Relaxed surfaces of SrPd4P3 (P4/mmm)

Miller indices refer to the conventional cell with roughly a = 4.2 Å, c = 7.7 Å. A slab's termination, or an adsorbate's site, needn't be the most stable one. Unless it was free, the lattice is the bulk crystal's, which may come from another functional.

A (102) slab (12 P, 16 Pd and 4 Sr atoms), relaxed in r2SCAN:
32
Lattice="4.1621 0 0 0 11.3584 0 0 0 25.9323" pbc="T T F"
Pd 2.081 1.524 8.111
P 2.081 10.543 8.241
Sr 0 8.282 8.45
Pd 0 4.993 8.611
P 0 2.509 8.797
Pd 0 0.043 9.138
P 2.081 6.076 9.18
Pd 2.081 3.623 9.779
Pd 2.081 9.979 10.58
P 2.081 7.566 10.862
Pd 0 2.043 11.144
P 0 10.956 11.537
Sr 0 5.28 11.558
Pd 0 8.46 11.902
P 2.081 2.96 12.145
Pd 2.081 0.497 12.662
Pd 2.081 6.968 13.27
P 2.081 4.505 13.788
Pd 0 10.364 14.03
Sr 0 2.186 14.375
P 0 7.868 14.395
Pd 0 5.423 14.789
P 2.081 11.258 15.07
Pd 2.081 8.845 15.352
Pd 2.081 3.843 16.153
P 2.081 1.389 16.753
Pd 0 7.422 16.794
P 0 4.956 17.136
Pd 0 2.472 17.321
Sr 0 10.542 17.482
P 2.081 8.281 17.691
Pd 2.081 5.941 17.821

A (112) slab (15 P, 20 Pd and 5 Sr atoms), relaxed in r2SCAN:
40
Lattice="5.8861 0 0 0 9.7143 0 0 0 26.1245" pbc="T T F"
P 0 3.435 7.66
Sr 2.943 4.413 8.067
Pd 1.354 1.511 8.282
Pd 4.532 1.511 8.282
P 0 9.169 8.599
Pd 1.343 7.164 8.935
Pd 4.543 7.164 8.935
P 0 5.196 9.006
P 2.943 1.7 9.999
Pd 1.513 9.422 10.447
Pd 4.373 9.422 10.447
P 2.943 7.371 10.662
Sr 0 2.583 10.77
Pd 1.471 5.358 11.059
Pd 4.415 5.358 11.059
P 2.943 3.456 11.349
P 0 9.623 12.395
Pd 1.486 7.617 12.72
Pd 4.4 7.617 12.72
Sr 2.943 0.798 13.062
P 0 5.655 13.062
Pd 1.486 3.693 13.404
Pd 4.4 3.693 13.404
P 0 1.688 13.73
P 2.943 7.855 14.775
Pd 1.471 5.952 15.066
Pd 4.415 5.952 15.066
Sr 0 8.727 15.354
P 2.943 3.939 15.463
Pd 1.513 1.888 15.678
Pd 4.373 1.888 15.678
P 2.943 9.611 16.126
P 0 6.115 17.118
Pd 1.343 4.147 17.19
Pd 4.543 4.147 17.19
P 0 2.141 17.525
Pd 1.354 0.086 17.843
Pd 4.532 0.086 17.843
Sr 2.943 6.897 18.057
P 0 7.875 18.465

A (111) slab (24 P, 32 Pd and 8 Sr atoms), relaxed in r2SCAN:
64
Lattice="8.7775 0 0 -3.9471 11.0907 0 0 0 26.4013" pbc="T T F"
P 3.48 1.257 7.819
P 5.121 5.192 8.411
P 3.331 10.34 8.403
Sr 5.414 8.163 8.578
Pd 3.716 3.386 8.704
Pd 1.091 10.85 8.702
Sr 6.79 2.431 8.819
Pd 1.414 2.02 8.972
Pd -1.539 10.663 9.135
Pd 0.364 4.693 9.163
Pd -0.304 7.365 9.369
P -1.8 5.56 9.524
Pd 3.044 5.874 9.547
Pd 2.198 8.524 9.539
P 0.151 0.117 9.576
P 2.081 3.773 10.303
P 0.022 9.437 10.256
P 2.945 7.3 11.425
Pd 0.107 1.66 11.458
P 4.907 1.747 11.501
Pd -0.925 4.379 11.518
Pd -1.87 7.123 11.527
Pd -2.823 9.944 11.464
Sr 4.844 4.812 11.729
Sr 2.844 10.442 11.743
Pd 1.673 5.305 12.209
P 4.851 8.001 12.244
P 6.794 2.411 12.307
Pd 2.636 2.571 12.26
Pd 0.757 8.03 12.279
Pd -0.256 10.725 12.284
P 1.486 0.537 13.142
P -0.603 6.026 13.26
Pd 7.025 3.991 14.141
P 2.867 4.151 14.095
Pd 5.969 6.928 14.117
Pd 4.957 9.623 14.122
Pd 7.988 1.257 14.192
P 0.862 9.651 14.157
Sr 4.817 1.75 14.673
Sr 2.869 7.21 14.659
Pd 1.809 2.183 14.883
P 4.754 4.815 14.9
Pd 0.777 4.902 14.944
Pd -0.241 7.708 14.937
Pd -1.194 10.53 14.874
P 2.769 10.352 14.976
P 7.58 2.79 16.098
P 5.692 8.216 16.145
P 0.733 6.445 16.825
Pd 6.616 0.688 16.854
P 2.683 1.002 16.877
Pd 3.515 9.129 16.863
Pd -2.76 10.288 17.032
Pd 0.519 1.869 17.239
Pd -1.525 6.99 17.267
Pd -0.531 4.542 17.429
Sr 2.871 4.131 17.582
Pd 5.944 3.176 17.697
Pd 4.623 6.803 17.699
Sr 0.3 9.489 17.823
P 4.539 1.37 17.99
P 2.382 7.313 17.998
P 6.181 5.305 18.582

A (113) slab (36 P, 48 Pd and 12 Sr atoms), relaxed in r2SCAN:
96
Lattice="11.7721 0 0 2.943 11.7334 0 0 0 27.0301" pbc="T T F"
Sr 11.766 0.06 7.658
P 2.851 0.78 8.593
P 8.914 0.765 8.588
P 2.936 8.8 8.715
Pd 1.525 2.695 8.821
Pd 4.235 2.673 8.81
Pd 7.536 2.656 8.835
Pd 10.241 2.673 8.834
P 8.833 8.697 8.782
P 2.937 4.664 8.876
P 8.836 4.636 8.976
Pd 4.279 6.741 8.955
Pd 7.48 6.701 8.985
Pd 10.202 6.7 8.989
Pd 13.35 6.739 8.958
Sr 5.918 9.533 9.309
Sr 11.737 9.531 9.317
P 2.939 10.229 10.449
P 8.825 10.18 10.398
Pd 4.419 0.435 10.483
Pd 7.317 0.422 10.467
P 5.869 2.461 10.498
Pd 1.5 0.443 10.615
Pd 10.278 0.431 10.615
P 11.779 2.449 10.588
Pd 7.218 4.568 10.743
P 5.863 6.605 10.703
P 11.793 6.618 10.738
Pd 1.502 4.585 10.803
Pd 4.39 4.56 10.782
Pd 10.428 4.581 10.772
Sr 2.935 7.346 11.607
Sr 8.838 7.295 11.636
P 5.902 8.088 12.345
P 11.75 8.108 12.381
Pd 7.374 10.064 12.405
Pd 10.263 10.084 12.407
Pd 4.442 10.028 12.461
Pd 13.232 10.042 12.468
P 2.971 0.341 12.559
P 8.8 0.334 12.578
Pd 4.479 2.29 12.631
Pd 7.365 2.311 12.579
Pd 1.432 2.337 12.691
Pd 10.286 2.341 12.667
P 2.947 4.316 12.707
P 8.826 4.345 12.661
Sr 5.892 5.08 13.503
Sr 11.767 5.099 13.527
P 2.939 5.864 14.323
Pd 4.454 7.843 14.339
P 8.832 5.834 14.37
Pd 7.372 7.838 14.363
Pd 13.179 7.889 14.399
Pd 10.293 7.869 14.451
P 2.915 9.838 14.471
P 8.858 9.846 14.452
Pd 4.426 0.138 14.562
Pd 7.395 0.096 14.623
Pd 10.285 0.116 14.625
Pd 1.444 0.151 14.569
P 5.908 2.071 14.649
P 11.756 2.092 14.685
Sr 2.951 2.834 15.423
Sr 8.82 2.885 15.395
Pd 1.496 5.62 16.248
Pd 4.384 5.595 16.227
P 5.865 3.561 16.292
P 11.795 3.575 16.327
Pd 7.23 5.599 16.258
Pd 10.44 5.611 16.287
P 5.879 7.73 16.442
Pd 4.386 9.736 16.415
Pd 7.38 9.748 16.415
P 11.789 7.719 16.532
Pd 13.239 9.744 16.547
P 8.833 -0.001 16.632
Pd 10.341 9.757 16.563
P 5.89 11.684 16.581
Sr 5.921 0.649 17.713
Sr 11.741 0.647 17.721
Pd 7.456 3.48 18.041
Pd 10.178 3.479 18.045
Pd 1.607 3.439 18.075
Pd 4.309 3.44 18.072
P 8.823 5.543 18.055
P 8.825 1.483 18.248
P 2.95 5.516 18.155
Pd 4.361 7.485 18.209
Pd 7.417 7.507 18.196
Pd 10.122 7.524 18.195
Pd 13.423 7.506 18.22
P 2.95 1.379 18.315
P 3.035 9.4 18.437
P 8.744 9.414 18.442
Sr 5.893 10.12 19.372

A (113) slab (18 P, 24 Pd and 6 Sr atoms), relaxed in r2SCAN with the first 16 atoms held:
48
Lattice="5.8861 0 0 2.943 11.7334 0 0 0 26.186" pbc="T T F"
P 2.943 5.829 11.577
Pd 4.415 7.827 11.625
Pd 7.358 7.827 11.625
P 2.943 9.849 11.702
Pd 1.472 0.138 11.778
Pd 4.415 0.138 11.778
P 5.886 2.136 11.827
Sr 2.943 2.875 12.671
P 5.886 3.614 13.515
Pd 1.472 5.612 13.564
Pd 4.415 5.612 13.564
P 5.886 7.635 13.64
Pd 4.415 9.657 13.717
Pd 7.358 9.657 13.717
P 5.886 11.655 13.765
Sr 5.886 0.661 14.609
P 2.945 10.342 7.854
Pd 1.372 0.465 7.972
Pd 4.518 0.464 7.975
P 5.887 6.498 7.966
P 5.886 2.414 8.067
Pd 1.36 4.501 8.146
Pd 4.528 4.502 8.148
Sr 2.943 7.341 8.368
P 5.886 7.957 9.596
P 2.943 0.229 9.712
Pd 4.428 9.943 9.717
Pd 7.345 9.943 9.716
Pd 1.513 2.365 9.932
Pd 4.373 2.366 9.933
P 2.943 4.405 9.894
Sr 5.886 5.101 10.798
P 2.943 1.375 15.471
Pd 1.516 3.396 15.451
Pd 4.368 3.396 15.452
Pd 4.421 7.53 15.631
Pd 7.349 7.53 15.63
P 2.943 5.479 15.651
P 2.943 9.479 15.716
Sr 5.886 10.195 16.738
Pd 1.354 1.227 17.238
Pd 4.531 1.227 17.238
P 5.886 3.297 17.301
Pd 1.343 5.321 17.368
Pd 4.542 5.32 17.369
P 2.943 10.903 17.47
P 5.885 7.256 17.691
Sr 2.942 7.918 18.504

A (111) slab (12 P, 16 Pd and 4 Sr atoms), relaxed in r2SCAN with the first 13 atoms held:
32
Lattice="5.8861 0 0 2.943 8.2694 0 0 0 25.5208" pbc="T T F"
Pd 1.472 0.741 11.331
Pd 4.415 0.741 11.331
P 5.886 5.126 11.426
Sr 2.943 6.175 11.826
P 5.886 7.223 12.225
Pd 1.472 3.339 12.32
Pd 4.415 3.339 12.32
P 5.886 1.516 13.201
Pd 4.415 7.963 14.081
Pd 7.358 7.963 14.081
P 2.943 4.079 14.177
Sr 5.886 5.127 14.576
P 2.943 6.176 14.975
P 5.886 3.606 7.957
P 2.943 6.332 8.625
Sr 5.886 7.296 8.634
Pd 1.351 1.907 8.861
Pd 4.535 1.907 8.861
P 5.886 0.061 9.487
Pd 4.389 4.566 9.527
Pd 7.383 4.566 9.527
P 2.943 2.71 10.371
Pd 1.478 2.363 14.965
Pd 4.408 2.363 14.965
P 2.943 0.292 15.953
Pd 4.473 6.703 16.747
Pd 7.299 6.703 16.747
P 5.886 2.947 16.902
Pd 1.424 1.164 17.44
Pd 4.462 1.164 17.44
Sr 2.943 3.946 17.688
P 5.886 4.984 17.759

A (213) slab (42 P, 56 Pd and 14 Sr atoms), relaxed in r2SCAN:
112
Lattice="9.7143 0 0 3.5665 18.2685 0 0 0 26.08" pbc="T T F"
P 8.689 9.8 7.989
Pd 10.553 11.176 8.021
Pd 8.652 2.14 8.103
Sr 5.247 16.014 8.34
Sr 3.533 6.818 8.354
P 0.658 0.704 8.53
P 2.697 9.836 8.498
P 4.473 3.89 8.638
P 6.228 13.11 8.579
Pd 10.51 8.524 8.689
Pd 12.192 17.498 8.712
Pd 6.43 5.24 8.908
Pd 8.21 14.439 8.879
Pd 8.177 11.717 9.252
P 10.27 13.12 9.311
P 8.468 4.009 9.408
Pd 6.371 2.598 9.528
Pd 12.246 14.551 9.528
Pd 10.458 5.38 9.617
Sr 3.553 1.17 9.679
Sr 5.417 10.312 9.659
P 2.754 4.217 9.945
P 4.534 13.372 9.9
P 6.199 7.327 10.035
Pd 2.639 11.823 9.979
P 7.988 16.522 9.981
Pd 0.805 2.655 10.053
Pd 8.171 8.801 10.086
Pd 9.933 17.962 10.268
P 10.228 7.487 10.741
Pd 2.582 9.008 10.809
Pd 9.988 15.247 10.836
P 12.049 16.621 10.805
Pd 8.182 6.057 10.928
Pd 4.337 18.16 10.865
P 4.492 7.669 11.383
P 6.28 16.813 11.361
Pd 2.589 6.187 11.505
P 8.084 10.764 11.531
Pd 4.363 15.335 11.475
P 6.228 1.622 11.627
Sr 5.356 4.653 11.647
Pd 10.153 12.48 11.598
Sr 7.175 13.785 11.562
Pd 8.333 3.286 11.707
Pd 4.286 12.424 12.14
Pd 2.465 3.313 12.2
P 2.23 10.955 12.235
P 0.488 1.82 12.311
Pd 8.203 0.315 12.4
Pd 10.026 9.351 12.391
P 6.258 11.066 12.788
P 4.427 1.929 12.88
Pd 2.501 0.461 13.015
Sr 7.133 8.09 13.04
Pd 4.291 9.607 12.964
Sr 8.916 17.224 13.04
Pd 9.975 6.572 13.116
Pd 11.765 15.719 13.065
P 9.839 14.251 13.2
P 8.008 5.114 13.292
Pd 4.24 6.828 13.689
Pd 6.063 15.865 13.68
P 2.321 5.224 13.845
P 4.064 14.36 13.769
Pd 9.98 3.755 13.94
Pd 11.801 12.866 13.88
Sr 8.91 11.527 14.433
Pd 5.933 12.893 14.373
Sr 7.091 2.395 14.518
Pd 4.113 3.699 14.482
P 6.182 5.416 14.549
P 8.038 14.557 14.453
Pd 0.189 0.845 14.605
Pd 1.963 9.993 14.575
P 9.774 8.51 14.697
P 11.552 17.635 14.719
Pd 4.278 0.932 15.244
Pd 6.083 10.123 15.152
Pd 3.781 16.289 15.215
Pd 1.97 7.172 15.271
P 4.037 8.693 15.339
P 5.784 17.827 15.275
Pd 7.9 16.486 15.813
Pd 6.094 7.378 15.994
P 8.067 8.852 16.045
Pd 3.746 13.525 16.027
Pd 1.913 4.357 16.101
P 11.512 11.963 16.135
P 9.844 17.926 16.099
P 9.732 2.807 16.18
Sr 8.849 5.867 16.421
Sr 10.713 15.01 16.401
Pd 3.808 10.799 16.463
Pd 2.02 1.629 16.552
Pd 7.895 13.581 16.552
P 5.798 12.171 16.673
P 3.996 3.06 16.769
Pd 6.089 4.463 16.828
Pd 6.055 1.741 17.201
Pd 7.836 10.939 17.172
Pd 3.756 7.656 17.391
P 9.792 12.29 17.442
Pd 5.641 16.95 17.368
P 8.038 3.07 17.501
P 3.894 15.475 17.55
P 1.855 6.344 17.582
Sr 9.019 0.165 17.74
Sr 10.733 9.362 17.726
Pd 5.614 14.04 17.977
Pd 3.713 5.003 18.059
P 5.577 6.38 18.091

A (114) slab (21 P, 28 Pd and 7 Sr atoms), relaxed in r2SCAN:
56
Lattice="5.8861 0 0 0 14.082 0 0 0 26.445" pbc="T T F"
P 0 12.23 7.886
Sr 0 9.178 8.236
Pd 1.358 0.007 8.271
Pd 4.528 0.007 8.271
P 0 1.952 8.583
Pd 1.348 4.021 8.925
Pd 4.538 4.021 8.925
P 0 6.094 8.961
P 2.943 9.754 9.342
Pd 1.486 11.659 9.706
Pd 4.4 11.659 9.706
Sr 2.943 6.711 9.757
P 2.943 13.679 9.965
Pd 1.501 1.658 10.445
Pd 4.385 1.658 10.445
P 2.943 3.667 10.639
P 0 7.325 10.851
Pd 1.481 9.298 11.258
Pd 4.405 9.298 11.258
Sr 0 4.271 11.621
P 0 11.263 11.649
Pd 1.474 13.262 12.013
Pd 4.412 13.262 12.013
P 0 1.146 12.304
P 2.943 4.924 12.483
Pd 1.464 6.865 12.786
Pd 4.422 6.865 12.786
Sr 2.943 1.781 13.222
P 2.943 8.822 13.222
Pd 1.464 10.779 13.659
Pd 4.422 10.779 13.659
P 2.943 12.719 13.962
P 0 2.415 14.141
Pd 1.474 4.381 14.432
Pd 4.412 4.381 14.432
P 0 6.38 14.796
Sr 0 13.372 14.824
Pd 1.481 8.345 15.187
Pd 4.405 8.345 15.187
P 0 10.318 15.594
P 2.943 13.976 15.806
Pd 1.501 1.903 16
Pd 4.385 1.903 16
P 2.943 3.965 16.48
Pd 1.486 5.985 16.739
Pd 4.4 5.985 16.739
Sr 2.943 10.932 16.688
P 2.943 7.889 17.103
P 0 11.55 17.484
Pd 1.348 13.623 17.52
Pd 4.538 13.623 17.52
P 0 1.609 17.862
Pd 1.358 3.554 18.174
Pd 4.528 3.554 18.174
Sr 0 8.465 18.209
P 0 5.414 18.559

A (001) slab (12 P, 16 Pd and 4 Sr atoms), relaxed in r2SCAN with the first 12 atoms held:
32
Lattice="5.8861 0 0 0 5.8861 0 0 0 30.8559" pbc="T T F"
P 0 0 12.686
P 2.943 2.943 12.686
Pd 1.472 1.472 14.076
Pd 4.415 1.472 14.076
Pd 1.472 4.415 14.076
Pd 4.415 4.415 14.076
P 2.943 0 15.428
P 0 2.943 15.428
Sr 0 0 16.55
Sr 2.943 2.943 16.55
P 2.943 0 17.672
P 0 2.943 17.672
P 2.943 0 7.892
Sr 0 0 8.7
Sr 2.943 2.943 8.7
P 0 2.943 9.925
P 2.943 0 10.081
Pd 1.462 1.481 11.284
Pd 4.424 1.481 11.284
Pd 1.462 4.405 11.284
Pd 4.424 4.405 11.284
Pd 1.473 1.47 18.981
Pd 4.413 1.47 18.981
Pd 1.473 4.416 18.981
Pd 4.413 4.416 18.981
P 0 0 20.539
P 2.943 2.943 20.539
Pd 1.42 1.523 21.762
Pd 4.466 1.523 21.762
Pd 1.42 4.363 21.762
Pd 4.466 4.363 21.762
P 0 2.943 22.918
